Relaxed structures from a DFT study of these cases:
- the reaction C-H* + RuO4 → C-(RuO4·H)* at a full inhibitor layer of bis(dimethylamino)dimethylsilane (bound by SiMe2(NMe2)2 + H* → SiC4H12N* + C2H7N; 0.7 per nm²) on methylated amorphous SiO2 (a model of SiOCH), with 2.8 Si-CH3 and 1.4 OH per nm²
- the reaction [C4H11NSi]H* + RuO4 → [C4H11NSi]ORuO2(OH)* at a full inhibitor layer of bis(dimethylamino)dimethylsilane (bound by SiMe2(NMe2)2 + H* → SiC4H12N* + C2H7N; 0.7 per nm²) on methylated amorphous SiO2 (a model of SiOCH), with 2.8 Si-CH3 and 1.4 OH per nm²
- RuO4 adsorbed on a full inhibitor layer of bis(dimethylamino)dimethylsilane (bound by SiMe2(NMe2)2 + H* → SiC4H12N* + C2H7N; 0.7 per nm²) on methylated amorphous SiO2 (a model of SiOCH), with 2.8 Si-CH3 and 1.4 OH per nm²

They can include metastable forms and reference structures, such as a clean host or a free molecule. Learned potentials proposed many of the starting structures, and made any amorphous part.

A slab (C8H31NO60RuSi30), relaxed in r2SCAN+rVV10 with the first 34 atoms held:
131
Lattice="12.0481 0 0 -0.1842 12.0409 0 0 0 27.5" pbc="T T F"
H 6.495 8.504 6
H 1.397 2.37 6.221
H 5.891 4.253 6.189
H 11.44 11.547 6.235
O 0.269 11.591 6.618
O 0.771 2.226 6.933
O 8.161 3.645 7.092
H 10.633 4.226 7.212
Si 6.606 3.958 7.436
Si 6.571 8.685 7.449
Si 0.771 0.764 7.654
O 7.192 10.182 7.743
H 2.94 4.14 7.884
Si 9.444 3.98 8.027
O 5.941 2.668 8.148
O 7.549 7.546 8.092
O 5.076 8.57 8.086
O 2.237 0.405 8.21
O 6.488 5.182 8.481
O 9.145 0.083 8.704
O 11.695 0.874 8.784
O 9.067 5.368 8.81
O 3.884 10.753 8.875
O 9.703 2.679 8.951
Si 7.654 6.183 8.968
Si 7.948 10.878 9
Si 3.326 0.06 9.347
Si 10.2 1.178 9.301
Si 4.285 9.267 9.312
O 8.806 9.659 9.647
O 2.968 8.441 9.835
O 6.863 11.426 10.101
O 5.329 9.28 10.562
O 2.308 11.819 10.685
Si 3.023 4.302 9.331
O 3.015 5.896 9.471
O 4.47 1.166 9.663
Si 5.369 2.514 9.672
O 4.392 3.75 9.989
O 1.814 3.601 10.155
O 7.296 6.467 10.513
Si 2.846 7.025 10.585
O 6.53 2.615 10.823
O 10.327 1.089 10.901
Si 9.198 9.476 11.214
O 1.406 6.785 11.297
O 11.725 3.275 11.517
O 10.675 10.022 11.486
O 4.13 7.037 11.589
Si 1.296 3.323 11.665
O 9.013 7.962 11.718
Si 7.095 11.468 11.715
Si 10.465 2.349 11.907
O 9.036 3.163 11.853
Si 7.664 7.091 11.949
Si 4.965 8.405 11.92
Si 7.584 2.407 12.044
Si 1.997 0.298 12.126
O 7.949 0.842 12.065
O 8.171 10.346 12.098
O 1.955 1.932 12.218
O 0.308 11.836 12.32
O 6.405 7.971 12.518
O 1.675 4.572 12.657
O 5.865 11.279 12.746
Si 1.153 6.124 12.766
Si 11.437 10.604 12.783
O 3.975 9.259 12.868
O 7.977 5.955 13.027
O 0.288 9.363 13.285
O 2.722 11.623 13.265
O 10.768 1.838 13.393
O 11.693 6.13 13.369
O 7.108 2.741 13.558
H 9.217 3.911 13.737
O 1.928 7.179 13.744
O 10.42 11.247 13.891
Si 3.35 10.286 13.956
Si 1.134 8.48 14.354
Si 5.972 11.245 14.412
Si 10.37 0.719 14.486
O 9.169 4.299 14.621
Si 8.479 5.782 14.57
H 7.057 9.096 14.689
H 8.271 10.369 14.727
O 8.834 1.009 14.876
Si 7.424 1.855 14.933
Si 11.265 6.505 14.937
O 9.674 6.846 14.925
O 2.261 9.511 14.89
O 4.523 10.739 14.946
O 6.275 0.714 14.954
H 2.508 1.374 15.049
C 7.265 10.106 15.044
H 6.22 5.422 15.417
O 0.042 7.871 15.379
H 1.288 2.614 15.464
O 11.356 0.937 15.728
C 7.072 6.032 15.722
H 6.757 7.077 15.695
C 2.13 2.03 15.848
H 11.337 4.201 15.776
O 3.254 2.883 16.075
C 11.738 5.162 16.095
H 7.225 10.102 16.136
H 0.778 5.113 16.156
C 7.302 2.759 16.518
H 6.405 3.375 16.571
O 3.037 5.696 16.581
H 8.172 3.378 16.722
H 7.325 5.786 16.754
H 2.866 11.658 16.828
H 0.478 10.369 16.932
N 1.709 1.275 17.005
H 11.374 5.376 17.103
Si 0.046 0.713 17.171
H 7.213 2.006 17.306
Ru 3.397 4.252 17.363
C 2.782 0.414 17.529
H 10.875 10.568 17.517
C -0.153 10.952 17.605
H 3.674 1.011 17.724
H 1.657 2.787 17.974
H 11.181 2.802 18.108
O 1.895 3.689 18.319
O 4.739 3.929 18.325
C 11.198 1.754 18.415
H 10.163 1.418 18.521
H 2.287 12.004 18.47
H 0.181 10.759 18.626
H 11.671 1.706 19.399

A slab (C8H31NO60RuSi30), relaxed in r2SCAN+rVV10 with the first 34 atoms held:
131
Lattice="12.0481 0 0 -0.1842 12.0409 0 0 0 27.5" pbc="T T F"
H 6.495 8.504 6
H 1.397 2.37 6.221
H 5.891 4.253 6.189
H 11.44 11.547 6.235
O 0.269 11.591 6.618
O 0.771 2.226 6.933
O 8.161 3.645 7.092
H 10.633 4.226 7.212
Si 6.606 3.958 7.436
Si 6.571 8.685 7.449
Si 0.771 0.764 7.654
O 7.192 10.182 7.743
H 2.94 4.14 7.884
Si 9.444 3.98 8.027
O 5.941 2.668 8.148
O 7.549 7.546 8.092
O 5.076 8.57 8.086
O 2.237 0.405 8.21
O 6.488 5.182 8.481
O 9.145 0.083 8.704
O 11.695 0.874 8.784
O 9.067 5.368 8.81
O 3.884 10.753 8.875
O 9.703 2.679 8.951
Si 7.654 6.183 8.968
Si 7.948 10.878 9
Si 3.326 0.06 9.347
Si 10.2 1.178 9.301
Si 4.285 9.267 9.312
O 8.806 9.659 9.647
O 2.968 8.441 9.835
O 6.863 11.426 10.101
O 5.329 9.28 10.562
O 2.308 11.819 10.685
Si 3.021 4.302 9.332
O 3.014 5.896 9.472
O 4.471 1.165 9.663
Si 5.37 2.513 9.673
O 4.391 3.749 9.989
O 1.812 3.603 10.157
O 7.298 6.466 10.513
Si 2.847 7.025 10.585
O 6.532 2.616 10.823
O 10.327 1.089 10.902
Si 9.201 9.474 11.212
O 1.409 6.787 11.299
O 11.726 3.272 11.526
O 10.681 10.018 11.473
O 4.132 7.037 11.588
Si 1.296 3.324 11.669
O 9.015 7.961 11.718
Si 7.097 11.466 11.715
Si 10.467 2.344 11.913
O 9.038 3.16 11.858
Si 7.665 7.091 11.95
Si 4.966 8.405 11.919
Si 7.584 2.405 12.045
Si 1.999 0.299 12.127
O 7.949 0.841 12.064
O 8.176 10.345 12.096
O 1.957 1.932 12.219
O 0.31 11.836 12.321
O 6.406 7.973 12.517
O 1.675 4.574 12.659
O 5.868 11.273 12.747
Si 1.155 6.126 12.769
Si 11.439 10.6 12.773
O 3.973 9.259 12.866
O 7.978 5.957 13.03
O 0.294 9.361 13.272
O 2.727 11.627 13.264
O 10.768 1.828 13.399
O 11.694 6.137 13.369
O 7.107 2.737 13.559
H 9.213 3.912 13.74
O 1.93 7.18 13.749
O 10.409 11.234 13.872
Si 3.353 10.288 13.955
Si 1.136 8.485 14.35
Si 5.975 11.24 14.413
Si 10.364 0.7 14.483
O 9.169 4.301 14.624
Si 8.48 5.785 14.572
H 7.066 9.092 14.673
H 8.275 10.367 14.742
O 8.831 1.001 14.876
Si 7.423 1.85 14.933
Si 11.268 6.515 14.937
O 9.677 6.847 14.926
O 2.259 9.517 14.887
O 4.527 10.733 14.946
O 6.274 0.709 14.954
C 7.266 10.098 15.044
H 2.405 1.351 15.099
H 6.214 5.45 15.424
O 0.039 7.885 15.376
H 1.262 2.631 15.595
O 11.35 0.883 15.729
C 7.078 6.042 15.729
H 6.781 7.093 15.716
H 11.332 4.221 15.79
C 2.085 1.993 15.933
H 0.799 5.108 16.117
C 11.758 5.176 16.092
H 7.214 10.078 16.136
O 3.253 2.782 16.16
C 7.298 2.761 16.515
H 6.409 3.387 16.555
O 3.078 5.6 16.578
H 8.173 3.371 16.722
H 7.333 5.783 16.757
H 2.682 11.511 16.791
N 1.66 1.216 17.075
H 11.43 5.403 17.11
Si 12.016 0.749 17.219
H 0.235 10.353 17.167
H 7.193 2.014 17.306
Ru 3.414 4.181 17.414
C 2.698 0.272 17.519
H 3.64 0.802 17.664
H 10.663 10.72 17.753
C 11.709 11.035 17.797
H 11.2 2.955 17.968
H 1.662 2.743 18.059
C 11.119 1.928 18.331
H 10.057 1.672 18.378
O 1.9 3.654 18.373
O 4.739 3.872 18.4
H 2.23 11.865 18.47
H -0.003 10.905 18.828
H 11.517 1.906 19.348
